Relaxed surfaces of ZnGeGa2P4 (P-42m)

Miller indices refer to the conventional cell with roughly a = 5.5 Å, c = 5.4 Å. A slab's termination, or an adsorbate's site, needn't be the most stable one. Unless it was free, the lattice is the bulk crystal's, which may come from another functional.

A (110) slab (6 Ga, 3 Ge, 12 P and 3 Zn atoms), relaxed in r2SCAN with the first 8 atoms held:
24
Lattice="5.4146 0 0 0 7.6986 0 0 0 23.5747" pbc="T T F"
Zn 0 0 10.819
P 4.075 1.913 10.819
Ge 0 3.849 10.819
P 4.075 5.785 10.819
P 1.34 0 12.732
Ga 2.707 1.925 12.744
Ga 2.707 5.774 12.744
P 1.34 3.849 12.755
P 3.946 1.872 6.795
P 3.946 5.827 6.795
Zn 5.046 3.849 7.336
Ge 5.051 0 7.44
Ga 2.735 1.945 8.844
Ga 2.735 5.754 8.844
P 1.391 0 8.92
P 1.346 3.849 8.876
Ge 5.389 0 14.675
P 4.101 1.955 14.668
P 4.101 5.744 14.668
Zn 0.101 3.849 14.803
Ga 2.348 1.945 16.193
Ga 2.348 5.754 16.193
P 1.132 0 16.706
P 1.298 3.849 16.882

A (100) slab (12 Ga, 6 Ge, 24 P and 6 Zn atoms), relaxed in r2SCAN:
48
Lattice="5.4146 0 0 0 10.8875 0 0 0 30.2712" pbc="T T F"
Ga 1.544 2.498 7.06
Zn 0.002 0.152 7.761
P 1.443 9.366 8.129
P 4.685 6.181 8.249
P 3.832 1.665 8.316
P 0.858 4.563 8.499
Ge 0.135 8.048 9.606
Ga 2.637 10.84 9.596
Ga 2.818 5.474 9.675
Ge 5.266 2.817 9.838
P 4.105 9.481 10.928
P 1.309 1.365 11.033
P 1.482 6.832 11.082
P 3.955 4.111 11.215
Zn 0.045 5.487 12.386
Ga 2.783 8.226 12.418
Zn 5.385 10.856 12.355
Ga 2.625 2.678 12.482
P 1.355 9.556 13.747
P 4.054 1.323 13.764
P 1.302 4.095 13.79
P 4.119 6.827 13.763
Ge 5.368 2.728 15.14
Ga 2.727 5.451 15.113
Ge 0.047 8.171 15.132
Ga 2.687 0.008 15.158
P 1.295 1.383 16.508
P 4.06 4.113 16.524
P 1.361 6.767 16.508
P 4.112 9.539 16.482
Ga 2.79 8.121 17.789
Zn 5.37 0.043 17.885
Ga 2.632 2.783 17.853
Zn 0.03 5.412 17.917
P 1.46 9.555 19.057
P 3.932 1.388 19.189
P 4.106 6.809 19.239
P 1.309 4.037 19.344
Ge 0.148 8.26 20.433
Ga 2.596 0.03 20.596
Ge 5.28 2.604 20.665
Ga 2.778 5.396 20.675
P 4.557 10.007 21.772
P 0.73 0.737 22.023
P 1.582 7.108 21.956
P 3.971 3.922 22.142
Zn 5.412 5.596 22.51
Ga 3.871 7.942 23.211

A (101) slab (6 Ga, 3 Ge, 12 P and 3 Zn atoms), relaxed in r2SCAN with the first 8 atoms held:
24
Lattice="5.4437 0 0 0 7.6781 0 0 0 23.5571" pbc="T T F"
Ge 2.722 1.889 10.825
P 1.353 3.804 10.809
Ga 2.722 5.728 10.825
P 1.353 7.651 10.84
P 4.091 1.863 12.74
Ga 0 3.798 12.744
P 4.091 5.733 12.748
Zn 0 7.637 12.744
P 1.306 3.865 6.699
P 1.236 7.618 6.786
Ga 2.38 1.91 7.374
Ge 2.412 5.722 7.394
Zn 0.076 3.809 8.824
P 4.112 1.924 8.892
P 4.131 5.707 8.894
Ga 0.009 7.665 8.883
P 1.39 7.631 14.627
P 1.369 3.789 14.671
Ge 2.721 5.702 14.708
Ga 2.775 1.879 14.774
Ga 5.061 7.632 16.138
Zn 5.089 3.805 16.207
P 3.879 5.72 16.692
P 3.992 1.866 16.754

A (001) slab (12 Ga, 6 Ge, 24 P and 6 Zn atoms), relaxed in r2SCAN with the first 16 atoms held:
48
Lattice="7.6986 0 0 0 7.6986 0 0 0 28.8441" pbc="T T F"
Zn 0 0 12.385
Ge 3.849 0 12.385
Ge 0 3.849 12.385
Zn 3.849 3.849 12.385
P 1.913 0 13.724
P 5.785 0 13.724
P 1.936 3.849 13.724
P 5.762 3.849 13.724
Ga 1.925 1.925 15.092
Ga 5.774 1.925 15.092
Ga 1.925 5.774 15.092
Ga 5.774 5.774 15.092
P 0 1.913 16.459
P 3.849 1.936 16.459
P 0 5.785 16.459
P 3.849 5.762 16.459
Ge 3.849 0.252 6.673
Zn 3.849 2.657 7.292
Ge 0 2.984 7.436
Zn 0 0.452 7.471
P 1.976 3.84 8.238
P 5.722 3.84 8.238
P 2.045 7.673 8.267
P 5.653 7.673 8.267
Ga 1.929 5.764 9.643
Ga 5.769 5.764 9.643
Ga 1.919 1.856 9.705
Ga 5.779 1.856 9.705
P 0 5.77 11.016
P 3.849 5.763 11.032
P 0 1.924 11.07
P 3.849 1.938 11.057
Ge 0 3.849 17.725
Ge 3.849 -0.001 17.759
Zn 0 0 17.885
Zn 3.849 3.85 17.867
P 1.819 3.85 19.133
P 5.88 3.85 19.133
P 2.021 0.001 19.164
P 5.677 0.001 19.164
Ga 1.755 1.909 20.533
Ga 5.944 1.909 20.533
Ga 1.755 5.791 20.534
Ga 5.943 5.791 20.534
P 3.849 2.816 21.503
P 3.849 4.883 21.504
P 0 1.135 21.928
P 0 6.565 21.929

A (110) slab (12 Ga, 6 Ge, 24 P and 6 Zn atoms), relaxed in r2SCAN:
48
Lattice="7.6986 0 0 0 10.8293 0 0 0 25.5108" pbc="T T F"
P 3.849 9.439 6.731
P 0 9.689 6.869
Ga 1.905 8.513 7.413
Ga 5.793 8.513 7.413
Zn 3.849 0.066 8.705
P 1.914 1.411 8.684
P 5.785 1.411 8.684
Ge 0 0.133 8.879
P 1.911 6.671 8.891
P 5.787 6.671 8.891
Zn 3.849 5.518 9.32
Ge 0 5.519 9.364
Ga 1.963 2.496 10.71
Ga 5.736 2.496 10.71
P 3.849 9.477 10.702
P 0 9.419 10.801
P 0 3.877 10.893
P 3.849 3.908 10.904
Ga 1.946 8.104 10.921
Ga 5.753 8.104 10.921
P 1.929 1.239 12.739
P 5.77 1.239 12.739
Zn 0 10.75 12.714
Ge 3.849 10.712 12.697
Zn 0 5.335 12.797
Ge 3.849 5.298 12.814
P 1.929 6.653 12.772
P 5.77 6.653 12.772
Ga 1.946 2.69 14.589
Ga 5.753 2.69 14.589
P 0 9.292 14.618
P 3.849 9.323 14.607
P 0 4.004 14.71
P 3.849 4.062 14.809
Ga 1.963 7.911 14.801
Ga 5.736 7.911 14.801
Ge 0 0.105 16.147
Zn 3.849 0.104 16.19
P 1.911 1.256 16.62
P 5.787 1.256 16.62
Ge 0 5.548 16.632
Zn 3.849 5.48 16.806
P 1.914 6.826 16.827
P 5.785 6.826 16.827
Ga 1.905 3.098 18.097
Ga 5.793 3.098 18.097
P 0 4.274 18.642
P 3.849 4.024 18.78

A (101) slab (12 Ga, 6 Ge, 24 P and 6 Zn atoms), relaxed in r2SCAN:
48
Lattice="7.6781 0 0 0 10.8875 0 0 0 25.488" pbc="T T F"
P 3.844 9.518 6.698
P 7.612 9.644 6.797
Ga 1.879 8.549 7.427
Ge 5.728 8.534 7.432
P 1.903 1.446 8.678
P 5.711 1.367 8.693
Zn 3.808 0.059 8.784
Ga 7.642 0.141 8.884
P 5.713 6.729 8.896
P 1.904 6.791 8.954
Zn 3.789 5.549 9.29
Ga 7.666 5.594 9.346
Ge 1.912 2.527 10.697
Ga 5.707 2.49 10.671
P 3.788 9.502 10.723
P 7.657 9.484 10.783
P 3.812 3.921 10.86
P 7.646 3.896 10.859
Ga 5.713 8.154 10.931
Ge 1.892 8.141 10.961
P 5.738 1.248 12.701
P 1.87 1.259 12.713
Ga 3.804 10.787 12.707
Zn 7.642 10.78 12.733
Ga 3.792 5.344 12.781
Zn 7.632 5.336 12.755
P 1.858 6.692 12.787
P 5.726 6.703 12.775
Ge 5.704 2.698 14.527
Ga 1.883 2.71 14.557
P 7.628 9.34 14.629
P 3.784 9.365 14.628
P 7.617 4.04 14.705
P 3.808 4.059 14.765
Ga 1.889 7.934 14.817
Ge 5.683 7.97 14.791
Ga 7.608 0.15 16.142
Zn 3.807 0.105 16.198
P 5.692 1.347 16.534
P 1.882 1.286 16.592
Ga 7.632 5.585 16.604
Zn 3.788 5.503 16.704
P 1.885 6.811 16.795
P 5.693 6.89 16.81
Ge 1.867 3.091 18.056
Ga 5.717 3.105 18.061
P 7.662 4.2 18.691
P 3.752 4.075 18.79
